Relaxed structures from a DFT study of the fcc Rh(111) / about 10 Å of melt-quenched Ti3SiN4 / fcc Rh(111) junction

They can include metastable forms and reference structures, such as a clean host or a free molecule. Learned potentials proposed many of the starting structures, and made any amorphous part.

The stack (N32Rh120Si8Ti24), relaxed in r2SCAN under constraints:
184
Lattice="9.31 0 0 -4.655 8.0626 0 0 0 43" pbc="T T F"
Rh 3.103 0 6.5
Rh 7.758 0 6.5
Rh 0.776 1.344 6.5
Rh 5.431 1.344 6.5
Rh -1.552 2.688 6.5
Rh 3.103 2.688 6.5
Rh 0.776 4.031 6.5
Rh 5.431 4.031 6.5
Rh -1.552 5.375 6.5
Rh 3.103 5.375 6.5
Rh -3.879 6.719 6.5
Rh 0.776 6.719 6.5
Rh 1.552 0 8.694
Rh 6.207 0 8.694
Rh -0.776 1.344 8.694
Rh 3.879 1.344 8.694
Rh 1.552 2.688 8.694
Rh 6.207 2.688 8.694
Rh -0.776 4.031 8.694
Rh 3.879 4.031 8.694
Rh -3.103 5.375 8.694
Rh 1.552 5.375 8.694
Rh -0.776 6.719 8.694
Rh 3.879 6.719 8.694
Rh 6.972 1.338 10.847
Rh 0.001 2.678 10.839
Rh -2.331 4.038 10.848
Rh 4.66 0.01 10.885
Rh 2.342 1.345 10.851
Rh 4.662 2.696 10.874
Rh 2.342 4.034 10.864
Rh 0.001 5.38 10.851
Rh 4.661 5.369 10.89
Rh -2.33 6.712 10.862
Rh 2.331 6.712 10.863
Rh 4.659 8.052 10.858
Rh 7.748 0.001 13.036
Rh 0.79 1.339 13.016
Rh 7.734 2.673 12.985
Rh 0.757 4.037 12.993
Rh -1.561 5.385 13.043
Rh 5.405 1.335 13.141
Rh 3.131 2.687 13.065
Rh 5.441 4.045 13.136
Rh 3.098 5.364 13.106
Rh 0.779 6.731 13.066
Rh 5.423 6.703 13.088
Rh -1.56 8.06 13.052
Rh -0.758 1.397 15.213
Rh 6.213 2.705 15.246
Rh 1.554 2.755 15.152
Rh -0.8 4.007 15.173
Rh 3.889 6.734 15.242
Rh 1.492 5.327 15.295
Rh -0.781 6.724 15.266
Rh -3.114 8.005 15.261
Rh 3.782 1.325 15.422
Rh 6.247 0.044 15.452
Rh 3.912 4.044 15.455
Rh -3.072 5.384 15.535
Si 7.612 0.864 17.231
Ti 0.913 1.713 17.223
Si 1.269 6.684 17.161
N 2.872 1.455 17.378
Ti -0.796 4.833 17.352
Ti 4.76 2.197 17.537
N 4.302 4.037 17.527
Ti 4.651 6.042 17.578
Ti 2.38 4.216 17.662
Ti -1.75 7.488 17.667
N -2.619 5.576 17.773
N 9.06 0.303 18.136
N 0.47 3.453 18.133
N 2.584 6.103 18.14
N -0.074 6.674 18.249
N 6.624 1.706 18.34
N 4.375 1.705 19.653
N 4.706 6.085 19.735
N 2.591 4.066 19.797
Ti -2.748 5.552 19.842
N -2.205 7.442 19.831
Si 6.06 1.264 19.87
Ti -4.206 8.05 19.865
Ti 0.675 3.59 19.981
Ti 2.89 6.075 20.093
Ti -0.25 6.852 20.348
N 1.578 7.655 20.32
Si 4.108 3.312 20.361
N -0.667 4.894 20.607
N 0.969 1.851 20.69
Ti 2.822 1.059 20.881
N 6.645 1.923 21.365
N 3.926 7.933 21.711
N 6.228 5.183 21.902
N 3.691 2.632 21.997
N 3.077 5.435 22.166
Ti 6.646 0.201 22.259
Ti 0.385 1.225 22.434
N 0.359 6.642 22.437
Ti 5.85 3.199 22.521
Ti 4.877 6.415 22.535
N 1.892 0.122 22.631
Ti -1.314 5.152 22.589
Si 3.214 3.898 23.017
Si 1.649 5.797 23.184
Ti 3.724 0.034 23.344
N -1.94 3.696 23.72
N 1.701 4.183 23.832
N 5.692 1.179 23.998
N 4.524 3.944 24.164
N -1.557 6.378 24.298
N 2.296 6.922 24.28
N 0.159 1.519 24.356
N 5.039 6.436 24.423
N 2.847 1.333 24.939
Ti 1.315 0.024 25.003
Ti 7.875 2.315 25.046
Ti 6.286 5.025 25.005
Ti 4.463 2.26 25.239
Si 6.29 0.045 25.329
Ti 1.403 2.883 25.313
Ti 3.482 5.565 25.357
Si -0.686 6.438 25.772
N -0.383 3.536 26.095
Rh 2.602 1.022 27.122
Rh 7.294 0.966 27.223
Rh 0.376 5.014 27.219
Rh 0.333 7.769 27.24
Rh -2.1 3.685 27.274
Rh 2.699 3.673 27.322
Rh 4.978 5.027 27.363
Rh -2.135 6.362 27.446
Rh 2.664 6.37 27.449
Rh -4.37 7.707 27.369
Rh 0.286 2.261 27.511
Rh 4.991 2.352 27.496
Rh 1.088 0.975 29.573
Rh 5.727 0.963 29.612
Rh 3.402 2.329 29.597
Rh 1.08 3.673 29.626
Rh 5.752 3.69 29.611
Rh -1.252 5.015 29.601
Rh 3.39 5.02 29.633
Rh 1.043 6.341 29.569
Rh -3.622 6.37 29.643
Rh -1.262 7.72 29.578
Rh 3.392 7.715 29.625
Rh -1.283 2.322 29.65
Rh -0.478 0.982 31.804
Rh 4.168 0.979 31.799
Rh 1.844 2.31 31.798
Rh 6.495 2.327 31.818
Rh -0.482 3.673 31.816
Rh 4.164 3.666 31.802
Rh -2.807 5.019 31.803
Rh 1.833 5.012 31.798
Rh -0.488 6.363 31.793
Rh 4.16 6.355 31.83
Rh -2.807 7.689 31.818
Rh 1.84 7.702 31.809
Rh 2.62 0.982 33.972
Rh 7.275 0.982 33.972
Rh 0.292 2.325 33.972
Rh 4.947 2.325 33.972
Rh -2.035 3.669 33.972
Rh 2.62 3.669 33.972
Rh 0.292 5.013 33.972
Rh 4.947 5.013 33.972
Rh -2.035 6.357 33.972
Rh 2.62 6.357 33.972
Rh -4.363 7.701 33.972
Rh 0.292 7.701 33.972
Rh 1.068 0.982 36.166
Rh 5.723 0.982 36.166
Rh -1.26 2.325 36.166
Rh 3.395 2.325 36.166
Rh 1.068 3.669 36.166
Rh 5.723 3.669 36.166
Rh -1.26 5.013 36.166
Rh 3.395 5.013 36.166
Rh -3.587 6.357 36.166
Rh 1.068 6.357 36.166
Rh -1.26 7.701 36.166
Rh 3.395 7.701 36.166

The stack (N32Rh120Si8Ti24), relaxed in r2SCAN under constraints:
184
Lattice="9.31 0 0 -4.655 8.0626 0 0 0 43" pbc="T T F"
Rh 3.103 0 6.5
Rh 7.758 0 6.5
Rh 0.776 1.344 6.5
Rh 5.431 1.344 6.5
Rh -1.552 2.688 6.5
Rh 3.103 2.688 6.5
Rh 0.776 4.031 6.5
Rh 5.431 4.031 6.5
Rh -1.552 5.375 6.5
Rh 3.103 5.375 6.5
Rh -3.879 6.719 6.5
Rh 0.776 6.719 6.5
Rh 1.552 0 8.694
Rh 6.207 0 8.694
Rh -0.776 1.344 8.694
Rh 3.879 1.344 8.694
Rh 1.552 2.688 8.694
Rh 6.207 2.688 8.694
Rh -0.776 4.031 8.694
Rh 3.879 4.031 8.694
Rh -3.103 5.375 8.694
Rh 1.552 5.375 8.694
Rh -0.776 6.719 8.694
Rh 3.879 6.719 8.694
Rh 4.648 5.375 10.844
Rh 4.652 8.06 10.85
Rh 2.33 1.341 10.857
Rh 6.991 1.351 10.856
Rh -0.003 2.691 10.864
Rh 4.658 2.682 10.858
Rh -2.326 4.033 10.865
Rh 2.329 4.032 10.863
Rh -0.001 5.376 10.872
Rh -2.327 6.714 10.855
Rh 2.327 6.724 10.872
Rh 0.002 8.062 10.873
Rh 0.77 1.333 13.018
Rh 5.405 4.029 13.021
Rh -3.88 6.722 13.037
Rh 3.101 0.008 13.064
Rh 7.744 0.017 13.057
Rh 5.444 1.334 13.066
Rh -1.545 2.724 13.099
Rh 3.115 2.698 13.061
Rh 0.77 4.037 13.065
Rh -1.546 5.368 13.056
Rh 3.098 5.361 13.065
Rh 0.79 6.728 13.079
Rh -0.744 1.318 15.239
Rh 1.548 2.64 15.187
Rh 6.176 5.367 15.178
Rh -0.773 6.712 15.237
Rh 3.875 6.726 15.232
Rh 3.933 1.337 15.334
Rh 6.187 2.727 15.255
Rh 1.579 5.363 15.315
Rh -3.164 8.038 15.339
Rh 6.235 0.004 15.446
Rh -0.758 4.049 15.534
Rh 3.875 3.97 15.577
Si 2.785 0.469 17.118
Si 3.576 5.476 17.244
Ti 7.066 2.245 17.317
Ti -2.048 5.629 17.321
Si 4.124 2.517 17.435
Ti 1.367 3.447 17.377
N 6.666 0.21 17.473
N -0.243 4.704 17.521
Ti 0.792 6.526 17.474
Ti 8.688 0.068 17.658
N 5.011 6.32 17.954
N -1.051 7.339 18.06
N 2.593 1.87 18.203
N -0.291 2.1 18.205
N 5.431 2.389 18.624
Ti -0.62 3.719 19.295
Ti 6.29 0.398 19.41
N -2.297 5.198 19.454
Ti 1.079 1.474 19.579
Si 5.494 6.272 19.577
N 8.191 0.209 19.715
N 0.997 6.635 19.699
N 1.292 3.522 19.894
Ti -1.107 6.705 19.901
Ti 5.905 3.65 20.039
Ti 2.255 5.206 20.144
N -2.946 7.634 20.167
N 4.364 5.259 20.379
N -1.639 2.918 20.818
N 5.916 0.883 21.531
Ti 8.017 0.857 21.475
N 0.594 1.422 21.826
N 3.237 1.789 21.764
Ti 1.77 2.989 21.842
N -0.787 6.904 21.893
Ti 2.178 0.083 22.086
N 5.513 3.582 22.075
N 1.863 5.056 22.076
Ti 1.203 7.078 22.204
Si 4.817 2.023 22.356
Si 7.236 3.476 22.395
Ti 4.475 5.608 22.383
N 3.428 7.332 22.609
Si -1.489 5.663 22.88
N -3.134 6.262 22.91
N 7.702 2.426 23.742
Ti 0.28 1.403 23.878
N 1.488 2.892 23.989
N 2.039 0.332 24.095
N 4.705 2.145 24.13
Ti 1.692 4.706 24.064
N 3.719 5.075 24.099
N 1.213 7.623 24.107
N -0.388 5.492 24.232
Ti 3.079 6.896 24.601
Ti 6.314 1.335 24.851
Ti 2.958 1.649 25.071
Ti -3.393 6.883 25.083
N 8.935 0.13 25.218
Ti -1.245 3.919 25.239
Ti 4.785 3.941 25.19
N 6.424 4.878 25.259
Si 0.247 6.743 25.353
N 1.755 5.805 25.749
Rh 4.209 0.338 26.989
Rh 6.542 1.796 27.087
Rh 8.88 0.391 27.216
Rh 1.87 4.406 27.185
Rh 1.879 1.751 27.315
Rh -0.419 3.045 27.293
Rh 4.171 3.047 27.326
Rh 6.508 4.449 27.301
Rh 4.223 5.778 27.321
Rh -2.735 7.133 27.312
Rh 1.913 7.133 27.327
Rh -0.499 5.77 27.427
Rh 5.75 0.408 29.445
Rh 1.089 0.398 29.509
Rh 3.414 1.697 29.524
Rh 8.075 1.726 29.481
Rh 1.119 3.107 29.505
Rh 5.751 3.073 29.503
Rh -1.235 4.394 29.542
Rh 3.417 4.42 29.493
Rh 1.096 5.763 29.547
Rh 5.75 5.775 29.523
Rh 3.425 7.13 29.513
Rh -1.212 7.122 29.557
Rh 2.645 0.388 31.721
Rh 7.299 0.394 31.694
Rh 0.318 1.727 31.714
Rh 4.969 1.735 31.703
Rh 2.652 3.077 31.711
Rh 7.293 3.068 31.714
Rh 0.324 4.414 31.716
Rh 4.968 4.419 31.705
Rh -2.013 5.758 31.71
Rh 2.648 5.766 31.713
Rh 0.328 7.115 31.715
Rh 4.972 7.111 31.714
Rh 4.199 0.391 33.878
Rh 8.854 0.391 33.878
Rh 1.871 1.734 33.878
Rh 6.526 1.734 33.878
Rh -0.456 3.078 33.878
Rh 4.199 3.078 33.878
Rh 1.871 4.422 33.878
Rh 6.526 4.422 33.878
Rh -0.456 5.766 33.878
Rh 4.199 5.766 33.878
Rh -2.784 7.11 33.878
Rh 1.871 7.11 33.878
Rh 1.095 0.391 36.072
Rh 5.75 0.391 36.072
Rh 3.423 1.734 36.072
Rh 8.078 1.734 36.072
Rh 1.095 3.078 36.072
Rh 5.75 3.078 36.072
Rh -1.232 4.422 36.072
Rh 3.423 4.422 36.072
Rh 1.095 5.766 36.072
Rh 5.75 5.766 36.072
Rh -1.232 7.11 36.072
Rh 3.423 7.11 36.072

The stack (N32Rh120Si8Ti24), relaxed in r2SCAN under constraints:
184
Lattice="9.31 0 0 -4.655 8.0626 0 0 0 43" pbc="T T F"
Rh 3.103 0 6.5
Rh 7.758 0 6.5
Rh 0.776 1.344 6.5
Rh 5.431 1.344 6.5
Rh -1.552 2.688 6.5
Rh 3.103 2.688 6.5
Rh 0.776 4.031 6.5
Rh 5.431 4.031 6.5
Rh -1.552 5.375 6.5
Rh 3.103 5.375 6.5
Rh -3.879 6.719 6.5
Rh 0.776 6.719 6.5
Rh 1.552 0 8.694
Rh 6.207 0 8.694
Rh -0.776 1.344 8.694
Rh 3.879 1.344 8.694
Rh 1.552 2.688 8.694
Rh 6.207 2.688 8.694
Rh -0.776 4.031 8.694
Rh 3.879 4.031 8.694
Rh -3.103 5.375 8.694
Rh 1.552 5.375 8.694
Rh -0.776 6.719 8.694
Rh 3.879 6.719 8.694
Rh 0.011 0.007 10.856
Rh 4.655 0.001 10.86
Rh 2.331 1.346 10.863
Rh 6.982 1.342 10.867
Rh 0.001 2.684 10.855
Rh 4.651 2.689 10.867
Rh -2.327 4.033 10.859
Rh 2.328 4.026 10.868
Rh 0.007 5.369 10.855
Rh 4.666 5.376 10.852
Rh -2.316 6.718 10.862
Rh 2.334 6.717 10.855
Rh 7.774 0.001 13.043
Rh 3.121 5.388 13.036
Rh -3.891 6.739 13.043
Rh 0.762 6.704 13.042
Rh 5.412 1.346 13.059
Rh 0.789 1.363 13.08
Rh 3.07 2.689 13.089
Rh 7.74 2.68 13.054
Rh 0.78 4.01 13.066
Rh 5.421 4.036 13.065
Rh -1.538 5.364 13.052
Rh -1.568 8.045 13.06
Rh 3.812 1.347 15.216
Rh -0.834 4.029 15.24
Rh 1.6 5.39 15.238
Rh -3.088 5.459 15.208
Rh 1.551 8.004 15.193
Rh -0.757 1.373 15.252
Rh 6.165 2.67 15.301
Rh 3.825 4.03 15.273
Rh 1.547 0.006 15.376
Rh -0.806 6.706 15.484
Rh 3.912 6.716 15.482
Rh 1.517 2.736 15.924
Si 0.268 5.248 17.077
Si 9.103 0.229 17.234
N 5.733 2.567 17.34
Ti 5.682 4.552 17.313
Ti 5.682 0.525 17.357
Ti 7.795 2.574 17.537
Ti 3.632 2.727 17.485
N 0.322 3.558 17.556
Ti 2.83 6.204 17.556
Ti -1.836 7.447 17.652
N 3.907 0.839 18.102
N 7.51 0.196 18.174
N 0.789 6.396 18.288
N 0.967 0.062 18.536
N 4.068 4.878 18.531
N -2.269 4.581 18.702
Ti 0.826 2.128 18.907
N 2.638 2.746 19.182
N -1.049 2.37 19.604
N -1.697 7.231 19.797
Ti 3.619 1.159 20.007
Si -1.312 4.018 20.037
Ti 2.779 4.389 20.048
Si 0.699 6.247 20.007
Ti 7.221 0.841 20.127
Ti 5.454 4.76 20.071
Si -3.315 7.71 20.194
N 0.259 4.638 20.382
N 5.554 1.572 20.461
N 2.292 6.459 20.606
N -0.579 7.262 20.681
N 1.531 1.172 20.872
N 5.068 6.492 20.919
N 4.18 3.912 21.258
N -2.244 4.284 21.505
Si 3.543 6.87 21.738
N 8.044 0.499 21.887
Ti 5.355 2.481 22.175
Si 1.822 1.709 22.453
N 1.511 3.43 22.507
Ti -0.06 4.493 22.488
N 3.581 1.608 22.675
Ti -0.741 7.635 22.737
Ti 5.91 5.471 22.76
N -2.434 7.168 22.879
Ti 3.238 4.093 23.064
N 3.817 5.955 23.17
N 0.45 6.075 23.408
Ti 8.166 1.44 23.545
N 5.128 3.763 23.778
N 0.954 1.255 23.902
N 6.182 1.434 23.942
N -0.825 3.545 24.085
Ti 1.354 7.572 24.682
N -2.873 5.606 24.785
Ti 4.263 1.913 24.869
Ti -2.727 7.719 24.874
N -0.678 7.862 24.892
Ti 1.051 3.005 24.976
Ti 6.662 3.427 25.01
N 2.917 3.67 24.978
Ti -0.804 5.567 25.049
Ti 4.377 5.272 25.17
Si 3.782 7.933 25.526
Rh 0.391 7.892 26.906
Rh 2.82 3.832 27.043
Rh 0.487 5.174 27.026
Rh 2.752 6.523 27.041
Rh 2.798 1.158 27.12
Rh 7.452 1.234 27.123
Rh 5.178 2.52 27.079
Rh 0.458 2.475 27.168
Rh -4.074 7.853 27.233
Rh -1.814 3.874 27.266
Rh 5.209 5.17 27.326
Rh -1.846 6.535 27.294
Rh 5.898 1.13 29.306
Rh 1.244 6.539 29.316
Rh 1.261 1.157 29.399
Rh -1.08 2.484 29.422
Rh 3.588 2.513 29.361
Rh 1.261 3.836 29.356
Rh -1.043 5.191 29.448
Rh 3.564 5.184 29.365
Rh -1.071 7.885 29.402
Rh 3.566 7.866 29.387
Rh 5.922 3.821 29.458
Rh -3.407 6.53 29.477
Rh -0.301 1.148 31.588
Rh 4.355 1.153 31.567
Rh 2.03 2.5 31.584
Rh 6.679 2.483 31.599
Rh -0.293 3.837 31.596
Rh 4.347 3.837 31.589
Rh -2.619 5.181 31.619
Rh 2.025 5.186 31.554
Rh -0.294 6.538 31.593
Rh 4.342 6.529 31.594
Rh -2.629 7.88 31.611
Rh 2.017 7.872 31.573
Rh 2.804 1.153 33.757
Rh 7.459 1.153 33.757
Rh 0.477 2.497 33.757
Rh 5.132 2.497 33.757
Rh -1.85 3.84 33.757
Rh 2.804 3.84 33.757
Rh 0.477 5.184 33.757
Rh 5.132 5.184 33.757
Rh -1.85 6.528 33.757
Rh 2.804 6.528 33.757
Rh -4.178 7.872 33.757
Rh 0.477 7.872 33.757
Rh 1.253 1.153 35.952
Rh 5.908 1.153 35.952
Rh -1.075 2.497 35.952
Rh 3.58 2.497 35.952
Rh 1.253 3.84 35.952
Rh 5.908 3.84 35.952
Rh -1.075 5.184 35.952
Rh 3.58 5.184 35.952
Rh -3.402 6.528 35.952
Rh 1.253 6.528 35.952
Rh -1.075 7.872 35.952
Rh 3.58 7.872 35.952

One of the parted halves (N32Rh72Si8Ti24), relaxed in r2SCAN with the first 24 atoms held:
136
Lattice="9.31 0 0 -4.655 8.0626 0 0 0 43" pbc="T T F"
Rh 3.103 0 6.5
Rh 7.758 0 6.5
Rh 0.776 1.344 6.5
Rh 5.431 1.344 6.5
Rh -1.552 2.688 6.5
Rh 3.103 2.688 6.5
Rh 0.776 4.031 6.5
Rh 5.431 4.031 6.5
Rh -1.552 5.375 6.5
Rh 3.103 5.375 6.5
Rh -3.879 6.719 6.5
Rh 0.776 6.719 6.5
Rh 1.552 0 8.694
Rh 6.207 0 8.694
Rh -0.776 1.344 8.694
Rh 3.879 1.344 8.694
Rh 1.552 2.688 8.694
Rh 6.207 2.688 8.694
Rh -0.776 4.031 8.694
Rh 3.879 4.031 8.694
Rh -3.103 5.375 8.694
Rh 1.552 5.375 8.694
Rh -0.776 6.719 8.694
Rh 3.879 6.719 8.694
Rh 6.973 1.338 10.846
Rh 0.002 2.677 10.839
Rh -2.331 4.039 10.847
Rh 4.66 0.01 10.885
Rh 2.342 1.345 10.851
Rh 4.662 2.697 10.874
Rh 2.342 4.034 10.864
Rh 0 5.381 10.851
Rh 4.661 5.369 10.889
Rh -2.33 6.712 10.862
Rh 2.331 6.712 10.863
Rh 4.659 8.052 10.859
Rh 7.748 0.001 13.036
Rh 0.791 1.338 13.017
Rh 7.735 2.673 12.984
Rh 0.756 4.037 12.991
Rh -1.56 5.386 13.043
Rh 5.406 1.335 13.138
Rh 3.131 2.688 13.066
Rh 5.441 4.045 13.132
Rh 3.099 5.365 13.105
Rh 0.779 6.731 13.066
Rh 5.424 6.704 13.088
Rh -1.559 8.06 13.055
Rh -0.756 1.397 15.213
Rh 6.215 2.707 15.244
Rh 1.555 2.757 15.152
Rh -0.801 4.007 15.173
Rh 3.891 6.736 15.245
Rh 1.492 5.326 15.286
Rh -0.781 6.725 15.277
Rh -3.111 8.004 15.265
Rh 6.246 0.046 15.449
Rh 3.781 1.326 15.421
Rh 3.913 4.045 15.455
Rh -3.075 5.383 15.516
Si 7.634 0.842 17.228
Ti 0.924 1.714 17.224
Si 1.254 6.68 17.15
N 2.886 1.456 17.381
Ti -0.804 4.827 17.351
Ti 4.776 2.194 17.531
N 4.312 4.039 17.525
Ti 2.385 4.21 17.645
Ti 4.662 6.049 17.573
Ti -1.749 7.487 17.688
N -2.615 5.579 17.799
N 9.084 0.305 18.147
N 0.469 3.451 18.139
N 2.586 6.111 18.117
N 6.638 1.675 18.335
N -0.067 6.661 18.268
N 4.4 1.715 19.647
N 2.606 4.064 19.771
N 4.698 6.117 19.754
N -2.19 7.449 19.849
Ti 0.471 0.01 19.885
Si 6.075 1.258 19.869
Ti -2.765 5.556 19.863
Ti 0.679 3.595 19.987
Ti 2.876 6.047 20.048
Si 4.141 3.333 20.33
Ti -0.248 6.83 20.344
N 1.581 7.649 20.356
N 1.022 1.871 20.715
N -0.658 4.886 20.655
Ti 2.863 1.075 20.889
N 6.669 1.933 21.352
N 3.979 8.006 21.765
N 6.236 5.221 21.935
N 3.726 2.692 21.967
N 3.044 5.474 22.134
Ti 6.692 0.218 22.242
Ti 0.482 1.261 22.487
Ti 5.891 3.239 22.493
Ti 4.845 6.439 22.547
N 0.301 6.62 22.5
N 1.988 0.141 22.616
Ti -1.321 5.217 22.637
Si 3.251 3.95 22.996
Si 1.641 5.819 23.194
Ti 3.719 0.013 23.447
N -1.887 3.73 23.745
N 5.714 1.182 23.926
N 1.796 4.244 23.91
N 4.59 3.991 24.101
N 2.332 6.999 24.199
N 0.286 1.626 24.395
N 5.007 6.519 24.417
N -1.622 6.463 24.526
N 2.933 1.362 24.903
Ti 6.188 5.014 25.02
Ti 1.343 0.021 25.097
Ti -1.246 2.493 25.129
Ti 4.589 2.289 25.172
Si 6.422 0.138 25.265
Ti 1.625 2.894 25.375
Ti 3.416 5.661 25.367
Si -0.846 6.423 26.079
N -0.04 3.531 26.372
Rh 2.913 1.128 27.024
Rh 7.57 1.137 27.06
Rh -1.753 4.099 27.129
Rh 0.738 5.174 27.12
Rh 0.571 7.931 27.123
Rh 5.404 2.639 27.207
Rh 3.052 3.808 27.227
Rh 5.249 5.26 27.26
Rh 2.928 6.593 27.314
Rh -4.086 7.916 27.28
Rh 0.655 2.389 27.705
Rh -1.942 6.703 27.93

One of the parted halves (N32Rh72Si8Ti24, net moment 4.4 μB), relaxed in r2SCAN with the first 24 atoms held:
136
Lattice="9.31 0 0 -4.655 8.0626 0 0 0 43" pbc="T T F"
Rh 3.103 0 6.5
Rh 7.758 0 6.5
Rh 0.776 1.344 6.5
Rh 5.431 1.344 6.5
Rh -1.552 2.688 6.5
Rh 3.103 2.688 6.5
Rh 0.776 4.031 6.5
Rh 5.431 4.031 6.5
Rh -1.552 5.375 6.5
Rh 3.103 5.375 6.5
Rh -3.879 6.719 6.5
Rh 0.776 6.719 6.5
Rh 1.552 0 8.694
Rh 6.207 0 8.694
Rh -0.776 1.344 8.694
Rh 3.879 1.344 8.694
Rh 1.552 2.688 8.694
Rh 6.207 2.688 8.694
Rh -0.776 4.031 8.694
Rh 3.879 4.031 8.694
Rh -3.103 5.375 8.694
Rh 1.552 5.375 8.694
Rh -0.776 6.719 8.694
Rh 3.879 6.719 8.694
Rh 6.972 1.338 10.848
Rh 0.001 2.677 10.842
Rh -2.331 4.038 10.849
Rh 4.659 0.01 10.887
Rh 2.342 1.345 10.853
Rh 4.662 2.697 10.876
Rh 2.342 4.034 10.866
Rh 0 5.381 10.853
Rh 4.661 5.369 10.892
Rh -2.331 6.712 10.864
Rh 2.331 6.712 10.865
Rh 4.658 8.051 10.861
Rh 7.748 0.001 13.038
Rh 0.79 1.338 13.018
Rh 7.735 2.672 12.985
Rh 0.756 4.036 12.992
Rh -1.561 5.385 13.044
Rh 5.405 1.335 13.14
Rh 3.131 2.687 13.067
Rh 5.441 4.044 13.134
Rh 3.098 5.364 13.106
Rh 0.778 6.731 13.067
Rh 5.423 6.704 13.089
Rh -1.56 8.06 13.055
Rh -0.757 1.396 15.215
Rh 6.214 2.706 15.246
Rh 1.554 2.756 15.153
Rh -0.802 4.006 15.174
Rh 3.89 6.735 15.245
Rh 1.492 5.324 15.287
Rh -0.782 6.723 15.277
Rh -3.112 8.003 15.265
Rh 3.781 1.325 15.422
Rh 6.245 0.044 15.452
Rh 3.912 4.044 15.458
Rh -3.076 5.382 15.523
Si 7.629 0.842 17.23
Ti 0.921 1.71 17.224
Si 1.252 6.676 17.152
N 2.882 1.454 17.382
Ti -0.806 4.824 17.352
Ti 4.772 2.191 17.533
N 4.308 4.036 17.528
Ti 2.381 4.205 17.648
Ti 4.656 6.046 17.575
Ti -1.753 7.483 17.687
N -2.619 5.576 17.795
N 9.079 0.3 18.146
N 0.465 3.447 18.14
N 2.582 6.106 18.121
N 6.635 1.674 18.338
N -0.07 6.657 18.267
N 4.395 1.714 19.648
N 2.6 4.059 19.774
N 4.695 6.11 19.755
N -2.194 7.444 19.844
Ti 0.465 0.003 19.884
Si 6.07 1.255 19.871
Ti -2.768 5.551 19.859
Ti 0.673 3.591 19.987
Ti 2.873 6.044 20.053
Si 4.134 3.329 20.337
Ti -0.253 6.827 20.343
N 1.576 7.645 20.356
N 1.011 1.866 20.715
N -0.665 4.882 20.652
Ti 2.854 1.073 20.882
N 6.662 1.928 21.357
N 3.968 7.997 21.761
N 6.227 5.21 21.932
N 3.718 2.682 21.972
N 3.042 5.463 22.138
Ti 6.683 0.212 22.245
Ti 0.473 1.25 22.485
Ti 5.884 3.229 22.499
Ti 4.845 6.435 22.545
N 0.296 6.616 22.495
N 1.975 0.124 22.599
Ti -1.328 5.211 22.631
Si 3.246 3.94 23.003
Si 1.635 5.812 23.191
Ti 3.703 0.015 23.436
N -1.891 3.728 23.743
N 5.71 1.181 23.937
N 1.792 4.241 23.919
N 4.583 3.979 24.112
N 2.323 6.995 24.194
N 0.276 1.611 24.395
N 5.002 6.512 24.417
N -1.624 6.458 24.512
N 2.918 1.356 24.883
Ti 6.183 5.011 25.024
Ti 1.331 0.013 25.116
Ti -1.257 2.479 25.115
Ti 4.57 2.273 25.187
Si 6.414 0.127 25.268
Ti 1.618 2.88 25.382
Ti 3.406 5.652 25.354
Si -0.84 6.441 26.057
N -0.069 3.538 26.358
Rh 2.896 1.132 27.064
Rh 7.549 1.14 27.059
Rh -1.79 4.051 27.136
Rh 0.694 5.169 27.137
Rh 0.559 7.928 27.128
Rh 5.347 2.611 27.244
Rh 3.015 3.814 27.236
Rh 5.22 5.237 27.252
Rh 2.903 6.585 27.298
Rh -4.105 7.904 27.288
Rh 0.625 2.385 27.686
Rh -1.963 6.656 27.892

One of the parted halves (Rh48), relaxed in r2SCAN with the first 24 atoms held:
48
Lattice="9.31 0 0 -4.655 8.0626 0 0 0 43" pbc="T T F"
Rh 2.62 0.982 33.972
Rh 7.275 0.982 33.972
Rh 0.292 2.325 33.972
Rh 4.947 2.325 33.972
Rh -2.035 3.669 33.972
Rh 2.62 3.669 33.972
Rh 0.292 5.013 33.972
Rh 4.947 5.013 33.972
Rh -2.035 6.357 33.972
Rh 2.62 6.357 33.972
Rh -4.363 7.701 33.972
Rh 0.292 7.701 33.972
Rh 1.068 0.982 36.166
Rh 5.723 0.982 36.166
Rh -1.26 2.325 36.166
Rh 3.395 2.325 36.166
Rh 1.068 3.669 36.166
Rh 5.723 3.669 36.166
Rh -1.26 5.013 36.166
Rh 3.395 5.013 36.166
Rh -3.587 6.357 36.166
Rh 1.068 6.357 36.166
Rh -1.26 7.701 36.166
Rh 3.395 7.701 36.166
Rh 1.069 0.982 29.661
Rh 5.724 0.982 29.66
Rh -1.258 2.326 29.661
Rh 3.396 2.325 29.66
Rh 1.069 3.669 29.66
Rh 5.724 3.669 29.66
Rh -1.258 5.013 29.66
Rh 3.397 5.013 29.661
Rh -3.586 6.356 29.661
Rh 1.069 6.357 29.66
Rh -1.258 7.701 29.661
Rh 3.397 7.7 29.66
Rh -0.484 0.982 31.823
Rh 4.171 0.982 31.823
Rh 1.843 2.325 31.823
Rh 6.498 2.326 31.823
Rh -0.484 3.669 31.823
Rh 4.171 3.669 31.823
Rh -2.811 5.013 31.823
Rh 1.844 5.013 31.823
Rh -0.484 6.357 31.823
Rh 4.171 6.357 31.823
Rh -2.811 7.701 31.823
Rh 1.844 7.701 31.823
